Relaxed surfaces of MgCdZn2S4 (I-42m)

Miller indices refer to the conventional cell with roughly a = 5.6 Å, c = 11.4 Å. A slab's termination, or an adsorbate's site, needn't be the most stable one. Unless it was free, the lattice is the bulk crystal's, which may come from another functional.

A (110) slab (3 Cd, 3 Mg, 12 S and 6 Zn atoms), relaxed in r2SCAN with the first 8 atoms held:
24
Lattice="6.8624 0 0 -2.3739 6.4387 0 0 0 24.2495" pbc="T T F"
S 3.488 2.352 11.114
Zn 3.431 0 11.173
Zn -1.187 3.219 11.173
S -1.13 5.571 11.231
Mg 0 0 13.135
S -0.156 2.429 13.135
Cd 2.244 3.219 13.135
S 2.156 5.744 13.135
S -1.114 5.56 7.047
S 3.465 2.369 7.158
Zn 3.163 0.184 7.695
Zn 5.41 3.408 7.695
Mg 2.283 3.192 9.121
Cd -2.318 6.399 9.1
S -0.048 2.488 9.253
S 2.138 5.623 9.253
S -1.126 5.568 15.044
S 3.491 2.35 15.174
Zn -1.161 3.208 15.154
Zn 1.077 6.419 15.154
Cd 6.574 0.201 16.675
Mg 1.981 3.403 16.71
S -0.18 2.588 17.154
S 1.998 5.712 17.154

A (102) slab (6 Cd, 6 Mg, 24 S and 12 Zn atoms), relaxed in r2SCAN:
48
Lattice="5.5499 0 0 0 15.8106 0 0 0 24.473" pbc="T T F"
S 4.333 9.903 7.074
S 4.199 1.919 7.168
S 4.034 6.134 7.209
S 4.089 13.959 7.252
Cd 5.259 4.065 7.696
Mg 5.324 11.978 7.654
Zn 5.232 0.018 7.787
Zn 5.242 7.958 7.757
Cd 2.87 9.968 9.116
S 1.483 0.02 9.204
Mg 2.835 2.047 9.165
Zn 2.849 6.016 9.198
Zn 2.851 13.908 9.206
S 1.421 7.893 9.26
S 1.518 4.089 9.404
S 1.436 12.04 9.367
S 4.287 5.997 11.105
S 4.165 2.201 11.25
S 4.2 13.84 11.168
Cd 0.065 0.128 11.318
Zn 0.074 4.057 11.288
Mg 0.074 8.036 11.3
S 4.245 10.044 11.299
Zn 0.067 11.957 11.302
Zn 2.849 2.125 13.185
S 1.39 3.981 13.223
Cd 2.84 6.055 13.155
Zn 2.842 10.036 13.171
S 1.47 11.949 13.174
Mg 2.849 13.957 13.173
S 1.425 8.153 13.305
S 1.512 0.185 13.368
S 4.293 2.093 15.069
S 4.211 9.952 15.106
S 4.196 14.1 15.213
Zn 0.074 0.166 15.275
Mg 0.06 4.135 15.308
S 4.258 6.162 15.269
Zn 0.076 8.084 15.267
Cd 0.095 12.025 15.357
Zn 2.457 6.164 16.686
Zn 2.467 14.035 16.716
Cd 2.484 2.117 16.777
Mg 2.549 10.015 16.819
S 1.314 8.034 17.221
S 1.259 0.048 17.264
S 1.424 4.263 17.305
S 1.558 12.09 17.399

A (001) slab (3 Cd, 3 Mg, 12 S and 6 Zn atoms), relaxed in r2SCAN:
24
Lattice="5.5499 0 0 0 5.5499 0 0 0 31.2686" pbc="T T F"
Zn 0 2.775 8.25
S 4.098 1.237 8.444
S 1.452 4.313 8.444
Mg 0 0 9.993
Cd 2.775 2.775 10.002
S 1.339 1.35 11.521
S 4.211 4.2 11.521
Zn 2.775 0 12.812
Zn 0 2.775 12.826
S 4.119 1.427 14.118
S 1.431 4.123 14.118
Cd 0 0 15.634
Mg 2.775 2.775 15.634
S 1.431 1.427 17.151
S 4.119 4.123 17.151
Zn 0 2.775 18.443
Zn 2.775 0 18.456
S 4.211 1.35 19.747
S 1.339 4.2 19.747
Mg 0 0 21.276
Cd 2.775 2.775 21.267
S 1.452 1.237 22.825
S 4.098 4.313 22.825
Zn 0 2.775 23.019

A (103) slab (8 Cd, 8 Mg, 32 S and 16 Zn atoms), relaxed in r2SCAN with the first 22 atoms held:
64
Lattice="10.4257 0 0 2.9544 10.6995 0 0 0 26.8157" pbc="T T F"
S 1.46 1.079 11.397
S 2.937 6.429 11.397
Cd 4.517 4.51 11.853
Cd 5.994 9.86 11.853
S 6.857 5.347 12.309
S 8.334 10.696 12.309
Zn 8.253 3.479 12.631
Zn 9.73 8.829 12.631
S 10.453 4.268 12.905
S 11.93 9.618 12.905
Mg 1.563 2.447 13.408
Mg 3.04 7.797 13.408
S 3.815 3.222 13.91
S 5.292 8.572 13.91
Zn 5.298 1.416 14.185
Zn 6.775 6.766 14.185
S 7.454 2.303 14.506
S 8.931 7.653 14.506
Cd 9.034 0.384 14.962
Cd 10.511 5.734 14.962
S 0.948 1.22 15.418
S 2.426 6.57 15.418
S 3.897 6.675 7.494
S 2.273 0.704 7.56
Mg 4.454 9.136 8.023
S 6.22 0.196 8.161
S 7.358 5.268 8.207
Zn 5.126 4.975 8.401
Zn 7.041 10.414 8.374
S 11.369 4.197 9.044
Cd 8.979 3.659 9.071
Cd 10.259 8.993 9.153
S 12.723 9.497 9.175
Zn 2.121 2.219 9.359
Zn 2.903 7.277 9.364
S 4.389 3.164 9.698
S 6.246 8.619 9.679
Mg 7.475 6.589 10.227
Mg 6.009 1.39 10.291
S 8.29 2.001 10.822
S 9.753 7.277 10.823
Zn 11.25 5.383 11.011
Zn 9.779 0.176 11.085
Zn 5.255 10.058 15.742
Zn 3.692 4.594 15.794
S 4.519 0.137 16.021
S 5.95 5.475 15.971
Mg 7.599 3.777 16.53
Mg 9.056 9.061 16.586
S 9.888 4.539 17.121
S 11.193 10.07 17.113
Zn 0.91 2.557 17.445
Zn 2.952 7.257 17.452
Cd 4.688 1.991 17.672
S 4.634 8.835 17.666
S 2.92 3.675 17.753
Cd 6.467 7.099 17.751
Zn 8.361 1.326 18.409
Zn 10.298 6.446 18.422
S 6.781 2.833 18.615
S 8.55 7.877 18.654
Mg 13.001 9.658 18.786
S 10.439 1.318 19.232
S 12.224 7.257 19.332
